Relaxed crystal structures

WTe2 (P63/mmc), relaxed in r2SCAN+rVV10:
{"group": "P6_3/mmc", "cell": {"a": 3.539, "c": 14.212}, "sites": [["W", "2c", "1/3", "2/3", 0.25], ["Te", "4f", "1/3", "2/3", 0.6234]]}

SbTeBr (Pnma), relaxed in r2SCAN+rVV10:
{"group": "Pnma", "cell": {"a": 8.127, "b": 4.165, "c": 11.615}, "sites": [["Sb", "4c", 0.1177, 0.25, 0.1325], ["Te", "4c", 0.7942, 0.25, 0.0372], ["Br", "4c", 0.5375, 0.25, 0.7877]]}

AsTeCl (Pnma), relaxed in r2SCAN+rVV10:
{"group": "Pnma", "cell": {"a": 8.029, "b": 3.888, "c": 10.304}, "sites": [["As", "4c", 0.1065, 0.25, 0.1377], ["Te", "4c", 0.3025, 0.25, 0.4651], ["Cl", "4c", 0.0399, 0.25, 0.6988]]}

TeS2 (C2), relaxed in r2SCAN+rVV10:
{"group": "C2", "cell": {"a": 7.884, "b": 4.172, "c": 4.919, "beta": 90.06}, "sites": [["Te", "2a", 0, 0.362, 0], ["S", "4c", 0.097, -0.0117, 0.3562]]}

TeS2 (C2), relaxed in r2SCAN+D4:
{"group": "C2", "cell": {"a": 8.002, "b": 4.217, "c": 4.906, "beta": 90.15}, "sites": [["Te", "2a", 0, 0.362, 0], ["S", "4c", 0.0954, -0.0058, 0.3563]]}

TeS2 (P2/c), relaxed in r2SCAN+D4:
{"group": "P2/c", "cell": {"a": 4.883, "b": 4.078, "c": 8.449, "beta": 88.33}, "sites": [["Te", "2e", 0, 0.1156, 0.25], ["S", "4g", 0.3546, 0.7337, 0.342]]}

AsTeCl (R3m), relaxed in r2SCAN+rVV10:
{"group": "R3m", "cell": {"a": 3.884, "c": 18.647}, "sites": [["As", "3a", 0, 0, 0], ["Te", "3a", 0, 0, 0.2477], ["Cl", "3a", 0, 0, 0.7547]]}

AsTeBr (F-43m), relaxed in r2SCAN+rVV10:
{"group": "F-43m", "cell": {"a": 11.244}, "sites": [["As", "16e", 0.1198, 0.1198, 0.1198], ["Te", "16e", 0.8757, 0.8757, 0.8757], ["Br", "16e", 0.3805, 0.3805, 0.3805]]}

As4Te4ICl3 (R3m), relaxed in r2SCAN+rVV10:
{"group": "R3m", "cell": {"a": 7.827, "c": 19.512}, "sites": [["As", "3a", 0, 0, 0], ["As", "9b", 0.4974, 0.5026, -0.0007], ["Te", "3a", 0, 0, 0.2469], ["Te", "9b", 0.4989, 0.5011, 0.2526], ["I", "3a", 0, 0, 0.7649], ["Cl", "9b", 0.5014, 0.4986, 0.7503]]}

TeS2 (P212121), relaxed in r2SCAN+D4:
{"group": "P2_12_12_1", "cell": {"a": 6.391, "b": 6.388, "c": 8.857}, "sites": [["Te", "4a", 0.1495, 0.9884, 0.0237], ["S", "4a", 0.5175, 0.0247, 0.0968], ["S", "4a", 0.6762, 0.8901, 0.9202]]}

AsTeCl (P3c1), relaxed in r2SCAN+rVV10:
{"group": "P3c1", "cell": {"a": 10.26, "c": 12.96}, "sites": [["As", "2b", "1/3", "2/3", 0], ["As", "6d", 0.4754, 0.097, 0.0012], ["As", "6d", 0.1896, 0.2374, -0.0011], ["Te", "2c", "2/3", "1/3", 0.8772], ["Te", "6d", 0.8077, 0.7628, 0.8741], ["Te", "6d", 0.5222, 0.9074, 0.8781], ["Cl", "2a", 0, 0, 0.1259], ["Cl", "6d", 0.147, 0.4218, 0.1229], ["Cl", "6d", 0.8587, 0.5662, 0.1279]]}

ThTe2I2 (C2/m), relaxed in r2SCAN+rVV10:
{"group": "C2/m", "cell": {"a": 7.665, "b": 14.416, "c": 7.758, "beta": 110.69}, "sites": [["Th", "4g", 0, 0.1422, 0], ["Te", "4i", 0.3438, 0, 0.1214], ["Te", "4i", 0.1324, 0, 0.3424], ["I", "8j", 0.2706, 0.2919, 0.2549]]}

ThTe2I2 (P-1), relaxed in r2SCAN+rVV10:
{"group": "P-1", "cell": {"a": 7.737, "b": 8.136, "c": 8.225, "alpha": 88.7, "beta": 67.4, "gamma": 118.47}, "sites": [["Th", "2i", 0.1457, 0.2856, -0.0024], ["Te", "2i", 0.2344, 0.9681, 0.1178], ["Te", "2i", 0.8317, 0.9123, 0.3378], ["I", "2i", 0.3332, 0.5159, 0.2543], ["I", "2i", 0.7529, 0.3466, 0.2534]]}

TeS (P3121), relaxed in r2SCAN+D4:
{"group": "P3_121", "cell": {"a": 4.441, "c": 10.277}, "sites": [["Te", "3a", 0.2701, 0, "1/3"], ["S", "3b", 0.1821, 0, "5/6"]]}

Ir2Si3Te3 (R-3), relaxed in r2SCAN+D4:
{"group": "R-3", "cell": {"a": 12.438, "c": 15.393}, "sites": [["Ir", "6c", 0, 0, 0.2371], ["Ir", "18f", 0.6688, 0.8283, 0.5745], ["Si", "18f", 0.8358, 0.002, 0.1607], ["Si", "18f", 0.9431, 0.2147, 0.5554], ["Te", "18f", 0.9279, 0.2107, 0.0697], ["Te", "18f", 0.8388, 0.0257, 0.6658]]}

As7Te7Cl6F (R3), relaxed in r2SCAN+rVV10:
{"group": "R3", "cell": {"a": 10.237, "c": 18.585}, "sites": [["As", "3a", 0, 0, 0], ["As", "9b", 0.1442, 0.429, -0.0025], ["As", "9b", 0.8491, 0.5627, 0.9962], ["Te", "3a", 0, 0, 0.2438], ["Te", "9b", 0.1419, 0.427, 0.2428], ["Te", "9b", 0.8598, 0.5688, 0.2465], ["F", "3a", 0, 0, 0.7158], ["Cl", "9b", 0.1389, 0.4255, 0.753], ["Cl", "9b", 0.8544, 0.5691, 0.7519]]}
